Relaxed structures from a DFT study of the ligand transfer O* + NbF5 → O-NbF4* + F*, which hands F to a top Ti atom (originally bonded to 5 O) on bare rutile TiO2(110)

They can include metastable forms and reference structures, such as a clean host or a free molecule. Learned potentials proposed many of the starting structures, and made any amorphous part.

A slab (F5H12NbO78Ti36), relaxed in r2SCAN+rVV10 with the first 54 atoms held:
132
Lattice="10.9719 0 0 3.3121 10.4601 0 0 0 27.5" pbc="T T F"
H 0.693 0.504 6
H 3.074 2.247 6
H 5.455 3.991 6
H 7.835 5.734 6
H 10.216 7.477 6
H 12.597 9.221 6
H 6.201 1.511 6.433
O 2.484 1.582 6.391
O 4.865 3.325 6.391
H 8.581 3.255 6.433
H 10.962 4.998 6.433
O 7.245 5.068 6.391
H 2.371 6.741 6.433
O 9.626 6.812 6.391
H 4.751 8.485 6.433
O 12.007 8.555 6.391
H 7.132 10.228 6.433
O 3.415 10.299 6.391
O 6.676 0.872 7.001
O 9.057 2.615 7.001
O 11.438 4.358 7.001
O 2.846 6.102 7.001
O 5.227 7.845 7.001
O 7.608 9.588 7.001
Ti 0 0 8.27
Ti 5.486 0 8.27
O 9.032 0.152 8.27
O 4.321 1.591 8.27
Ti 2.381 1.743 8.27
Ti 7.867 1.743 8.27
O 11.413 1.895 8.27
O 6.701 3.335 8.27
Ti 4.761 3.487 8.27
Ti 10.247 3.487 8.27
O 2.821 3.639 8.27
O 9.082 5.078 8.27
Ti 1.656 5.23 8.27
Ti 7.142 5.23 8.27
O 5.202 5.382 8.27
O 11.463 6.821 8.27
Ti 4.037 6.973 8.27
Ti 9.523 6.973 8.27
O 7.583 7.125 8.27
O 2.871 8.565 8.27
Ti 6.417 8.717 8.27
Ti 11.903 8.717 8.27
O 9.963 8.869 8.27
O 5.252 10.308 8.27
O 6.676 0.872 9.538
O 9.057 2.615 9.538
O 11.438 4.358 9.538
O 2.846 6.102 9.538
O 5.227 7.845 9.538
O 7.608 9.588 9.538
O 0.035 0.013 10.318
O 2.373 1.724 10.317
O 4.761 3.484 10.294
O 7.153 5.236 10.297
O 9.529 6.977 10.297
O 11.922 8.727 10.294
Ti 5.924 4.356 11.438
Ti 10.741 7.882 11.438
O 4.748 1.028 11.546
Ti 3.54 2.553 11.478
O 7.119 2.779 11.51
O 9.493 4.529 11.528
Ti 8.355 6.089 11.468
O 11.876 6.263 11.512
O 3.289 7.994 11.545
Ti 13.18 9.61 11.484
O 8.632 0.713 11.553
Ti 1.2 0.872 11.641
O 11.008 2.459 11.569
Ti 9.044 2.594 11.555
O 2.418 4.198 11.553
Ti 11.468 4.37 11.561
O 4.795 5.927 11.567
O 7.185 7.68 11.563
O 9.577 9.43 11.567
O 5.675 9.743 11.583
Ti 6.679 0.881 11.7
Ti 2.844 6.107 11.701
Ti 5.243 7.843 11.685
Ti 7.614 9.578 11.686
O 4.817 3.465 12.827
O 7.146 5.232 12.838
O 9.533 6.981 12.838
O 11.919 8.672 12.831
O 2.442 1.745 12.852
O 3.309 10.405 12.854
O 8.972 2.657 13.473
O 11.436 4.459 13.477
O 5.222 7.829 13.54
O 7.637 9.595 13.54
O 6.681 0.929 13.553
O 2.799 6.122 13.553
O 11.407 1.9 14.54
Ti 4.788 3.463 14.614
Ti 10.187 3.568 14.57
Ti 7.12 5.261 14.629
Ti 9.513 7.012 14.63
Ti 11.928 8.697 14.618
O 8.995 0.104 14.84
Ti 10.947 0.061 14.825
Ti 2.339 1.806 14.814
O 2.896 3.674 14.821
O 9.066 5.116 14.908
O 5.228 5.35 14.945
O 9.999 8.843 14.949
O 5.227 10.366 14.915
Ti 5.473 0.003 15.019
O 4.301 1.649 14.975
Ti 7.852 1.733 15.025
O 6.72 3.396 15.004
Ti 1.677 5.243 15.022
O 11.411 6.83 15.007
Ti 4.046 6.992 15.019
O 7.616 7.092 14.978
O 2.832 8.604 14.976
Ti 6.396 8.756 15.009
O 9.291 2.572 16.008
O 11.439 4.1 16.022
O 6.706 0.886 16.09
O 2.833 6.078 16.089
O 5.221 7.862 16.077
O 7.604 9.604 16.078
F 10.889 0.583 16.693
F 1.856 2.069 16.674
Nb 10.849 2.655 17.438
F 9.998 4.17 18.084
F 9.669 1.708 18.507
F 1.042 2.772 18.868

A slab (F5H12NbO78Ti36), relaxed in r2SCAN+rVV10 with the first 54 atoms held:
132
Lattice="10.9719 0 0 3.3121 10.4601 0 0 0 27.5" pbc="T T F"
H 0.693 0.504 6
H 3.074 2.247 6
H 5.455 3.991 6
H 7.835 5.734 6
H 10.216 7.477 6
H 12.597 9.221 6
H 6.201 1.511 6.433
O 2.484 1.582 6.391
O 4.865 3.325 6.391
H 8.581 3.255 6.433
H 10.962 4.998 6.433
O 7.245 5.068 6.391
H 2.371 6.741 6.433
O 9.626 6.812 6.391
H 4.751 8.485 6.433
O 12.007 8.555 6.391
H 7.132 10.228 6.433
O 3.415 10.299 6.391
O 6.676 0.872 7.001
O 9.057 2.615 7.001
O 11.438 4.358 7.001
O 2.846 6.102 7.001
O 5.227 7.845 7.001
O 7.608 9.588 7.001
Ti 0 0 8.27
Ti 5.486 0 8.27
O 9.032 0.152 8.27
O 4.321 1.591 8.27
Ti 2.381 1.743 8.27
Ti 7.867 1.743 8.27
O 11.413 1.895 8.27
O 6.701 3.335 8.27
Ti 4.761 3.487 8.27
Ti 10.247 3.487 8.27
O 2.821 3.639 8.27
O 9.082 5.078 8.27
Ti 1.656 5.23 8.27
Ti 7.142 5.23 8.27
O 5.202 5.382 8.27
O 11.463 6.821 8.27
Ti 4.037 6.973 8.27
Ti 9.523 6.973 8.27
O 7.583 7.125 8.27
O 2.871 8.565 8.27
Ti 6.417 8.717 8.27
Ti 11.903 8.717 8.27
O 9.963 8.869 8.27
O 5.252 10.308 8.27
O 6.676 0.872 9.538
O 9.057 2.615 9.538
O 11.438 4.358 9.538
O 2.846 6.102 9.538
O 5.227 7.845 9.538
O 7.608 9.588 9.538
O 0.03 0.004 10.304
O 2.397 1.737 10.318
O 4.764 3.471 10.304
O 7.158 5.227 10.297
O 9.535 6.972 10.305
O 11.916 8.712 10.297
Ti 5.945 4.339 11.434
Ti 13.135 9.596 11.433
O 8.642 0.705 11.548
Ti 1.233 0.899 11.534
Ti 3.548 2.595 11.532
O 7.123 2.777 11.545
O 9.493 4.522 11.54
O 4.804 5.928 11.548
Ti 8.342 6.096 11.468
O 11.88 6.268 11.54
Ti 10.724 7.857 11.468
O 3.287 8.002 11.545
O 4.744 1.031 11.565
O 11.017 2.447 11.562
Ti 9.067 2.603 11.633
O 2.425 4.191 11.562
Ti 2.854 6.099 11.636
O 7.188 7.672 11.555
O 9.573 9.417 11.554
O 5.669 9.742 11.565
Ti 6.682 0.871 11.676
Ti 11.436 4.37 11.69
Ti 5.241 7.839 11.677
Ti 7.611 9.589 11.683
O 4.802 3.487 12.827
O 7.16 5.226 12.841
O 9.539 6.966 12.844
O 11.916 8.707 12.842
O 3.312 10.431 12.828
O 2.399 1.731 12.868
O 6.697 0.872 13.527
O 9.068 2.639 13.514
O 11.412 4.404 13.528
O 2.831 6.106 13.515
O 5.231 7.832 13.527
O 7.626 9.575 13.53
Ti 10.97 0.015 14.623
Ti 4.761 3.502 14.621
Ti 7.15 5.224 14.633
Ti 9.54 6.962 14.641
Ti 11.919 8.715 14.633
Ti 2.409 1.72 14.824
O 11.396 1.852 14.813
O 2.879 3.649 14.813
O 9.054 0.107 14.946
O 4.322 1.642 14.919
Ti 10.197 3.437 14.922
Ti 1.728 5.269 14.927
O 5.25 5.356 14.945
O 5.214 10.331 14.92
Ti 7.835 1.732 14.996
O 6.69 3.381 14.952
O 9.088 5.116 14.983
O 11.437 6.835 14.984
Ti 4.067 7.008 14.996
O 7.628 7.082 14.966
O 2.842 8.598 14.954
Ti 6.442 8.71 15.01
O 10.003 8.82 14.966
Ti 8.809 10.441 15.009
O 9.052 2.639 16.032
O 2.837 6.12 16.033
O 6.677 0.871 16.075
O 5.238 7.853 16.075
O 7.605 9.603 16.075
O 11.58 4.174 16.158
F 2.245 1.945 16.752
F 10.906 1.993 17.77
F 2.87 4.166 17.786
Nb 1.196 3.357 17.954
F 11.197 4.658 18.826
F 1.799 2.532 19.503

A slab (F5H12NbO78Ti36), relaxed in r2SCAN+rVV10 with the first 54 atoms held:
132
Lattice="10.9719 0 0 3.3121 10.4601 0 0 0 27.5" pbc="T T F"
H 0.693 0.504 6
H 3.074 2.247 6
H 5.455 3.991 6
H 7.835 5.734 6
H 10.216 7.477 6
H 12.597 9.221 6
H 6.201 1.511 6.433
O 2.484 1.582 6.391
O 4.865 3.325 6.391
H 8.581 3.255 6.433
H 10.962 4.998 6.433
O 7.245 5.068 6.391
H 2.371 6.741 6.433
O 9.626 6.812 6.391
H 4.751 8.485 6.433
O 12.007 8.555 6.391
H 7.132 10.228 6.433
O 3.415 10.299 6.391
O 6.676 0.872 7.001
O 9.057 2.615 7.001
O 11.438 4.358 7.001
O 2.846 6.102 7.001
O 5.227 7.845 7.001
O 7.608 9.588 7.001
Ti 0 0 8.27
Ti 5.486 0 8.27
O 9.032 0.152 8.27
O 4.321 1.591 8.27
Ti 2.381 1.743 8.27
Ti 7.867 1.743 8.27
O 11.413 1.895 8.27
O 6.701 3.335 8.27
Ti 4.761 3.487 8.27
Ti 10.247 3.487 8.27
O 2.821 3.639 8.27
O 9.082 5.078 8.27
Ti 1.656 5.23 8.27
Ti 7.142 5.23 8.27
O 5.202 5.382 8.27
O 11.463 6.821 8.27
Ti 4.037 6.973 8.27
Ti 9.523 6.973 8.27
O 7.583 7.125 8.27
O 2.871 8.565 8.27
Ti 6.417 8.717 8.27
Ti 11.903 8.717 8.27
O 9.963 8.869 8.27
O 5.252 10.308 8.27
O 6.676 0.872 9.538
O 9.057 2.615 9.538
O 11.438 4.358 9.538
O 2.846 6.102 9.538
O 5.227 7.845 9.538
O 7.608 9.588 9.538
O 0.02 0.01 10.294
O 2.417 1.753 10.317
O 4.757 3.463 10.315
O 7.141 5.226 10.293
O 9.534 6.98 10.295
O 11.911 8.721 10.296
Ti 8.351 6.041 11.434
Ti 13.166 9.567 11.435
Ti 1.303 0.857 11.488
O 11.012 2.453 11.549
O 7.132 2.768 11.546
Ti 5.948 4.26 11.477
O 9.5 4.521 11.505
O 4.802 5.939 11.548
O 11.876 6.271 11.527
Ti 10.773 7.784 11.467
O 3.286 8.006 11.51
O 5.673 9.732 11.545
O 8.647 0.714 11.567
O 4.747 1.022 11.583
Ti 3.631 2.543 11.633
O 2.414 4.205 11.564
Ti 11.463 4.294 11.556
Ti 2.909 6.065 11.561
O 7.175 7.669 11.569
O 9.566 9.422 11.561
Ti 6.723 0.819 11.682
Ti 9.074 2.591 11.695
Ti 5.254 7.827 11.702
Ti 7.651 9.536 11.683
O 4.82 3.489 12.849
O 7.198 5.206 12.825
O 9.526 6.974 12.834
O 11.914 8.725 12.836
O 3.327 10.418 12.831
O 2.381 1.683 12.852
O 6.71 0.869 13.54
O 11.353 4.395 13.466
O 2.854 6.197 13.472
O 7.608 9.565 13.539
O 9.07 2.668 13.55
O 5.182 7.858 13.553
O 2.81 3.633 14.539
Ti 7.172 5.204 14.611
Ti 12.572 5.305 14.565
Ti 9.502 7.002 14.625
Ti 11.895 8.752 14.628
Ti 3.334 10.446 14.619
Ti 2.368 1.793 14.831
O 11.379 1.847 14.844
Ti 4.718 3.556 14.804
O 5.279 5.416 14.816
O 9.068 0.124 14.949
O 4.299 1.645 14.912
O 11.449 6.856 14.9
O 7.61 7.088 14.944
Ti 5.461 0.033 15.007
Ti 7.845 1.741 15.016
O 6.682 3.389 14.969
Ti 10.228 3.466 15.017
O 9.105 5.136 15.001
Ti 4.05 6.982 15.024
O 2.82 8.569 15.005
Ti 6.424 8.728 15.017
O 9.997 8.83 14.98
O 5.211 10.338 14.97
O 11.683 4.326 16.003
O 2.838 5.836 16.02
O 6.672 0.883 16.077
O 9.086 2.629 16.084
O 5.212 7.813 16.088
O 7.6 9.599 16.075
F 2.298 2.29 16.699
F 4.234 3.831 16.656
Nb 2.243 4.368 17.438
F 12.631 5.929 18.237
F 11.87 3.519 18.393
F 3.338 4.049 18.893

A slab (F5H12NbO78Ti36), relaxed in r2SCAN+rVV10 with the first 54 atoms held:
132
Lattice="10.9719 0 0 3.3121 10.4601 0 0 0 27.5" pbc="T T F"
H 0.693 0.504 6
H 3.074 2.247 6
H 5.455 3.991 6
H 7.835 5.734 6
H 10.216 7.477 6
H 12.597 9.221 6
H 6.201 1.511 6.433
O 2.484 1.582 6.391
O 4.865 3.325 6.391
H 8.581 3.255 6.433
H 10.962 4.998 6.433
O 7.245 5.068 6.391
H 2.371 6.741 6.433
O 9.626 6.812 6.391
H 4.751 8.485 6.433
O 12.007 8.555 6.391
H 7.132 10.228 6.433
O 3.415 10.299 6.391
O 6.676 0.872 7.001
O 9.057 2.615 7.001
O 11.438 4.358 7.001
O 2.846 6.102 7.001
O 5.227 7.845 7.001
O 7.608 9.588 7.001
Ti 0 0 8.27
Ti 5.486 0 8.27
O 9.032 0.152 8.27
O 4.321 1.591 8.27
Ti 2.381 1.743 8.27
Ti 7.867 1.743 8.27
O 11.413 1.895 8.27
O 6.701 3.335 8.27
Ti 4.761 3.487 8.27
Ti 10.247 3.487 8.27
O 2.821 3.639 8.27
O 9.082 5.078 8.27
Ti 1.656 5.23 8.27
Ti 7.142 5.23 8.27
O 5.202 5.382 8.27
O 11.463 6.821 8.27
Ti 4.037 6.973 8.27
Ti 9.523 6.973 8.27
O 7.583 7.125 8.27
O 2.871 8.565 8.27
Ti 6.417 8.717 8.27
Ti 11.903 8.717 8.27
O 9.963 8.869 8.27
O 5.252 10.308 8.27
O 6.676 0.872 9.538
O 9.057 2.615 9.538
O 11.438 4.358 9.538
O 2.846 6.102 9.538
O 5.227 7.845 9.538
O 7.608 9.588 9.538
O 0.031 0.003 10.289
O 2.394 1.733 10.305
O 4.776 3.479 10.296
O 7.176 5.229 10.308
O 9.533 6.952 10.318
O 11.905 8.697 10.289
Ti 5.962 4.341 11.418
Ti 13.112 9.619 11.383
O 8.628 0.697 11.543
O 4.751 1.02 11.527
O 4.806 5.936 11.534
O 7.188 7.681 11.545
Ti 5.2 7.84 11.533
Ti 10.718 7.787 11.48
O 3.297 8.001 11.516
O 9.571 9.419 11.536
Ti 7.657 9.56 11.531
Ti 1.272 0.911 11.584
O 11.008 2.447 11.562
Ti 3.54 2.564 11.553
O 7.12 2.764 11.563
O 2.439 4.206 11.558
O 9.506 4.514 11.584
Ti 8.34 6.075 11.578
O 11.891 6.259 11.568
O 5.675 9.734 11.56
Ti 6.678 0.872 11.691
Ti 9.067 2.607 11.677
Ti 11.458 4.332 11.681
Ti 2.863 6.085 11.692
O 2.4 1.746 12.838
O 4.791 3.463 12.824
O 11.948 8.706 12.827
O 14.271 10.443 12.819
O 7.144 5.224 12.863
O 9.547 6.979 12.868
O 9.054 2.575 13.533
O 11.485 4.358 13.533
O 5.177 7.822 13.471
O 7.66 9.635 13.468
O 6.664 0.848 13.554
O 2.885 6.135 13.557
Ti 6.348 8.829 14.487
Ti 10.968 0.013 14.601
Ti 4.776 3.443 14.604
Ti 11.94 8.707 14.602
Ti 7.137 5.184 14.73
O 9.08 5.098 14.848
Ti 9.581 6.94 14.751
O 7.583 7.144 14.832
O 5.23 10.315 14.848
O 4.322 1.586 14.95
O 11.417 1.838 14.921
O 6.676 3.34 14.948
O 2.888 3.616 14.936
O 5.201 5.32 14.873
O 10.041 8.86 14.873
O 9.072 0.102 14.953
Ti 7.901 1.734 15.015
Ti 10.257 3.477 14.991
Ti 1.664 5.206 15.009
Ti 4.033 6.933 15.016
O 11.481 6.857 14.954
O 2.904 8.602 14.98
Ti 8.865 10.445 15.008
Ti 2.391 1.772 15.13
O 5.476 7.833 16.024
O 7.558 9.36 16.018
O 6.681 0.831 16.086
O 9.061 2.624 16.07
O 11.455 4.345 16.064
O 2.891 6.097 16.087
F 7.14 5.607 16.731
F 9.187 7.104 16.734
F 2.361 1.686 16.878
Nb 7.219 7.634 17.016
F 6.068 7.145 18.387
F 8.036 8.587 18.383

A slab (F5H12NbO78Ti36), relaxed in r2SCAN+rVV10 with the first 54 atoms held:
132
Lattice="10.9719 0 0 3.3121 10.4601 0 0 0 27.5" pbc="T T F"
H 0.693 0.504 6
H 3.074 2.247 6
H 5.455 3.991 6
H 7.835 5.734 6
H 10.216 7.477 6
H 12.597 9.221 6
H 6.201 1.511 6.433
O 2.484 1.582 6.391
O 4.865 3.325 6.391
H 8.581 3.255 6.433
H 10.962 4.998 6.433
O 7.245 5.068 6.391
H 2.371 6.741 6.433
O 9.626 6.812 6.391
H 4.751 8.485 6.433
O 12.007 8.555 6.391
H 7.132 10.228 6.433
O 3.415 10.299 6.391
O 6.676 0.872 7.001
O 9.057 2.615 7.001
O 11.438 4.358 7.001
O 2.846 6.102 7.001
O 5.227 7.845 7.001
O 7.608 9.588 7.001
Ti 0 0 8.27
Ti 5.486 0 8.27
O 9.032 0.152 8.27
O 4.321 1.591 8.27
Ti 2.381 1.743 8.27
Ti 7.867 1.743 8.27
O 11.413 1.895 8.27
O 6.701 3.335 8.27
Ti 4.761 3.487 8.27
Ti 10.247 3.487 8.27
O 2.821 3.639 8.27
O 9.082 5.078 8.27
Ti 1.656 5.23 8.27
Ti 7.142 5.23 8.27
O 5.202 5.382 8.27
O 11.463 6.821 8.27
Ti 4.037 6.973 8.27
Ti 9.523 6.973 8.27
O 7.583 7.125 8.27
O 2.871 8.565 8.27
Ti 6.417 8.717 8.27
Ti 11.903 8.717 8.27
O 9.963 8.869 8.27
O 5.252 10.308 8.27
O 6.676 0.872 9.538
O 9.057 2.615 9.538
O 11.438 4.358 9.538
O 2.846 6.102 9.538
O 5.227 7.845 9.538
O 7.608 9.588 9.538
O 2.419 1.742 10.313
O 4.772 3.476 10.314
O 7.149 5.213 10.305
O 9.53 6.951 10.3
O 11.924 8.702 10.287
O 3.346 10.453 10.289
Ti 10.716 7.819 11.436
Ti 13.154 9.591 11.41
O 8.647 0.7 11.528
Ti 1.31 0.883 11.545
Ti 6.641 0.872 11.535
O 11.012 2.449 11.516
Ti 9.107 2.571 11.533
O 7.132 2.759 11.549
Ti 5.92 4.307 11.487
O 9.505 4.513 11.546
Ti 8.309 6.035 11.499
O 9.577 9.418 11.51
O 4.754 1.019 11.558
Ti 3.529 2.606 11.62
O 2.422 4.201 11.572
O 4.801 5.933 11.57
O 11.871 6.252 11.559
O 7.197 7.676 11.558
O 3.299 8.004 11.556
O 5.691 9.737 11.571
Ti 11.442 4.345 11.694
Ti 2.851 6.104 11.679
Ti 5.249 7.815 11.678
Ti 7.633 9.554 11.694
O 2.37 1.741 12.849
O 9.538 6.999 12.838
O 11.916 8.699 12.827
O 3.318 10.447 12.818
O 4.791 3.477 12.859
O 7.175 5.233 12.861
O 6.686 0.79 13.47
O 9.134 2.607 13.471
O 2.821 6.118 13.535
O 5.255 7.853 13.534
O 11.42 4.322 13.553
O 7.683 9.576 13.556
Ti 7.97 1.616 14.511
Ti 9.534 6.981 14.626
Ti 11.928 8.677 14.604
Ti 3.36 10.442 14.6
Ti 4.724 3.47 14.733
Ti 7.131 5.26 14.722
O 4.311 1.593 14.842
O 6.75 3.312 14.827
O 5.238 5.355 14.838
O 9.066 0.105 14.89
O 2.853 3.614 14.892
O 9.124 5.128 14.883
O 5.226 10.304 14.897
O 11.37 1.822 14.963
Ti 10.271 3.528 15.009
Ti 1.681 5.242 15.007
O 11.447 6.846 14.96
Ti 4.051 6.968 15.002
O 7.647 7.108 14.959
O 2.853 8.598 14.974
Ti 6.418 8.699 15.008
O 10.033 8.86 14.997
Ti 8.775 10.449 15.012
Ti 2.37 1.732 15.099
O 6.752 1.099 16.027
O 8.841 2.618 16.035
O 11.44 4.326 16.08
O 2.873 6.075 16.071
O 5.254 7.826 16.072
O 7.623 9.627 16.081
F 5.132 3.354 16.718
F 7.173 4.858 16.731
F 2.408 1.725 16.845
Nb 7.095 2.834 17.019
F 6.285 1.882 18.389
F 8.243 3.332 18.39

A slab (F5H12NbO78Ti36), relaxed in r2SCAN+rVV10 with the first 54 atoms held:
132
Lattice="10.9719 0 0 3.3121 10.4601 0 0 0 27.5" pbc="T T F"
H 0.693 0.504 6
H 3.074 2.247 6
H 5.455 3.991 6
H 7.835 5.734 6
H 10.216 7.477 6
H 12.597 9.221 6
H 6.201 1.511 6.433
O 2.484 1.582 6.391
O 4.865 3.325 6.391
H 8.581 3.255 6.433
H 10.962 4.998 6.433
O 7.245 5.068 6.391
H 2.371 6.741 6.433
O 9.626 6.812 6.391
H 4.751 8.485 6.433
O 12.007 8.555 6.391
H 7.132 10.228 6.433
O 3.415 10.299 6.391
O 6.676 0.872 7.001
O 9.057 2.615 7.001
O 11.438 4.358 7.001
O 2.846 6.102 7.001
O 5.227 7.845 7.001
O 7.608 9.588 7.001
Ti 0 0 8.27
Ti 5.486 0 8.27
O 9.032 0.152 8.27
O 4.321 1.591 8.27
Ti 2.381 1.743 8.27
Ti 7.867 1.743 8.27
O 11.413 1.895 8.27
O 6.701 3.335 8.27
Ti 4.761 3.487 8.27
Ti 10.247 3.487 8.27
O 2.821 3.639 8.27
O 9.082 5.078 8.27
Ti 1.656 5.23 8.27
Ti 7.142 5.23 8.27
O 5.202 5.382 8.27
O 11.463 6.821 8.27
Ti 4.037 6.973 8.27
Ti 9.523 6.973 8.27
O 7.583 7.125 8.27
O 2.871 8.565 8.27
Ti 6.417 8.717 8.27
Ti 11.903 8.717 8.27
O 9.963 8.869 8.27
O 5.252 10.308 8.27
O 6.676 0.872 9.538
O 9.057 2.615 9.538
O 11.438 4.358 9.538
O 2.846 6.102 9.538
O 5.227 7.845 9.538
O 7.608 9.588 9.538
O 2.407 1.717 10.302
O 4.789 3.463 10.293
O 7.182 5.223 10.308
O 9.535 6.947 10.318
O 11.917 8.683 10.287
O 3.353 10.45 10.288
Ti 5.988 4.315 11.418
Ti 13.176 9.53 11.384
O 8.643 0.701 11.492
O 11.015 2.445 11.524
Ti 3.585 2.507 11.549
Ti 9.078 2.537 11.523
O 2.427 4.192 11.501
Ti 11.51 4.31 11.523
O 4.807 5.926 11.537
Ti 10.724 7.769 11.481
O 9.578 9.415 11.543
Ti 1.315 0.852 11.583
O 4.77 1.021 11.576
O 7.135 2.758 11.557
O 9.516 4.501 11.566
Ti 8.385 6.014 11.595
O 11.892 6.247 11.559
O 7.192 7.669 11.562
O 3.293 7.985 11.562
O 5.682 9.722 11.578
Ti 6.711 0.824 11.683
Ti 2.89 6.06 11.681
Ti 5.28 7.796 11.672
Ti 7.654 9.525 11.674
O 2.405 1.735 12.833
O 4.746 3.514 12.813
O 11.918 8.758 12.816
O 14.276 10.448 12.819
O 7.15 5.211 12.865
O 9.552 6.973 12.869
O 6.757 0.828 13.548
O 9.081 2.515 13.473
O 11.537 4.319 13.471
O 2.876 6.04 13.546
O 5.239 7.796 13.535
O 7.662 9.566 13.534
Ti 10.351 3.364 14.483
Ti 4.741 3.482 14.592
Ti 11.929 8.727 14.591
Ti 3.349 10.43 14.605
Ti 7.143 5.17 14.748
O 6.655 3.289 14.808
O 9.142 5.017 14.777
O 11.535 6.865 14.811
Ti 9.558 6.968 14.769
O 4.348 1.62 14.907
O 11.431 1.849 14.904
O 7.649 7.056 14.909
O 2.87 8.586 14.929
O 5.225 10.291 14.901
O 9.102 0.136 14.991
Ti 7.831 1.693 15.001
O 2.839 3.6 14.965
Ti 1.717 5.274 14.992
O 5.241 5.312 14.972
Ti 4.083 6.978 15.008
Ti 6.45 8.677 14.99
O 10.033 8.82 14.978
Ti 8.797 10.42 15
Ti 2.441 1.699 15.141
O 9.052 2.831 16.044
O 11.25 4.432 16.041
O 6.696 0.877 16.083
O 2.843 6.097 16.083
O 5.264 7.818 16.073
O 7.619 9.577 16.066
F 7.561 4.896 16.705
F 9.737 6.489 16.71
F 2.403 1.669 16.888
Nb 9.557 4.442 17.057
F 10.431 3.239 18.168
F 9.038 5.154 18.693

A slab (F5H12NbO78Ti36), relaxed in r2SCAN+rVV10 with the first 54 atoms held:
132
Lattice="10.9719 0 0 3.3121 10.4601 0 0 0 27.5" pbc="T T F"
H 0.693 0.504 6
H 3.074 2.247 6
H 5.455 3.991 6
H 7.835 5.734 6
H 10.216 7.477 6
H 12.597 9.221 6
H 6.201 1.511 6.433
O 2.484 1.582 6.391
O 4.865 3.325 6.391
H 8.581 3.255 6.433
H 10.962 4.998 6.433
O 7.245 5.068 6.391
H 2.371 6.741 6.433
O 9.626 6.812 6.391
H 4.751 8.485 6.433
O 12.007 8.555 6.391
H 7.132 10.228 6.433
O 3.415 10.299 6.391
O 6.676 0.872 7.001
O 9.057 2.615 7.001
O 11.438 4.358 7.001
O 2.846 6.102 7.001
O 5.227 7.845 7.001
O 7.608 9.588 7.001
Ti 0 0 8.27
Ti 5.486 0 8.27
O 9.032 0.152 8.27
O 4.321 1.591 8.27
Ti 2.381 1.743 8.27
Ti 7.867 1.743 8.27
O 11.413 1.895 8.27
O 6.701 3.335 8.27
Ti 4.761 3.487 8.27
Ti 10.247 3.487 8.27
O 2.821 3.639 8.27
O 9.082 5.078 8.27
Ti 1.656 5.23 8.27
Ti 7.142 5.23 8.27
O 5.202 5.382 8.27
O 11.463 6.821 8.27
Ti 4.037 6.973 8.27
Ti 9.523 6.973 8.27
O 7.583 7.125 8.27
O 2.871 8.565 8.27
Ti 6.417 8.717 8.27
Ti 11.903 8.717 8.27
O 9.963 8.869 8.27
O 5.252 10.308 8.27
O 6.676 0.872 9.538
O 9.057 2.615 9.538
O 11.438 4.358 9.538
O 2.846 6.102 9.538
O 5.227 7.845 9.538
O 7.608 9.588 9.538
O 0.042 0.004 10.324
O 2.38 1.703 10.31
O 4.777 3.46 10.281
O 7.176 5.213 10.29
O 9.552 6.955 10.296
O 11.942 8.706 10.296
Ti 5.971 4.275 11.42
Ti 10.793 7.832 11.44
Ti 3.506 2.552 11.48
O 2.43 4.201 11.528
O 4.814 5.925 11.503
Ti 8.371 6.073 11.463
O 7.199 7.665 11.521
Ti 5.241 7.787 11.546
O 3.304 7.985 11.54
O 9.572 9.412 11.507
Ti 7.651 9.581 11.534
Ti 13.198 9.625 11.495
O 8.627 0.697 11.552
O 4.75 1.006 11.562
O 11.009 2.446 11.574
O 7.118 2.752 11.567
O 9.504 4.507 11.567
Ti 2.869 6.076 11.645
O 11.894 6.26 11.563
O 5.697 9.73 11.584
Ti 1.235 0.832 11.702
Ti 6.699 0.834 11.714
Ti 9.09 2.576 11.679
Ti 11.452 4.325 11.674
O 2.401 1.802 12.832
O 4.801 3.497 12.804
O 7.161 5.214 12.826
O 9.544 6.969 12.836
O 11.88 8.725 12.844
O 3.297 10.415 12.875
O 9.046 2.582 13.545
O 11.453 4.358 13.529
O 2.899 6.091 13.528
O 5.243 7.757 13.466
O 7.734 9.536 13.497
O 6.687 0.789 13.576
Ti 6.47 8.683 14.521
Ti 4.799 3.454 14.585
Ti 7.176 5.192 14.613
Ti 9.541 6.959 14.626
Ti 11.907 8.74 14.631
O 5.311 10.316 14.586
O 2.911 3.646 14.849
O 4.366 1.616 14.853
Ti 2.38 1.806 14.935
O 11.405 1.793 14.897
O 6.708 3.346 14.934
Ti 3.986 6.859 14.944
O 7.613 7.09 14.887
O 2.834 8.512 14.876
Ti 3.457 10.344 14.921
O 9.084 0.073 15.018
Ti 7.918 1.698 15.021
Ti 10.257 3.428 15
O 9.073 5.107 14.975
Ti 12.587 5.206 14.994
O 5.273 5.344 14.97
O 11.449 6.842 14.951
O 9.966 8.806 15.03
Ti 5.499 0.016 15.056
O 5.286 7.939 16.01
O 6.655 0.847 16.107
O 9.068 2.591 16.086
O 11.474 4.291 16.063
O 2.869 6.076 16.066
O 7.329 9.592 16.095
F 2.427 1.743 16.691
F 4.042 10.082 16.75
Nb 5.927 8.996 17.499
F 7.227 7.883 18.185
F 2.833 0.055 18.526
F 4.679 8.232 18.636
